Relaxed surfaces of Li4OBr2 (I4/mmm)

Miller indices refer to the conventional cell with roughly a = 3.9 Å, c = 13.9 Å. A slab's termination, or an adsorbate's site, needn't be the most stable one. Unless it was free, the lattice is the bulk crystal's, which may come from another functional.

A (001) slab (4 Br, 8 Li and 2 O atoms), relaxed in r2SCAN+D4:
14
Lattice="3.9012 0 0 0 3.9012 0 0 0 25.0299" pbc="T T F"
Br 0 0 6.955
Li 1.951 1.951 7.255
Li 1.951 0 9.099
Li 0 1.951 9.099
O 1.951 1.951 9.109
Li 1.951 1.951 10.993
Br 0 0 11.179
Br 1.951 1.951 13.851
Li 0 0 14.037
O 0 0 15.921
Li 1.951 0 15.931
Li 0 1.951 15.931
Li 0 0 17.775
Br 1.951 1.951 18.075
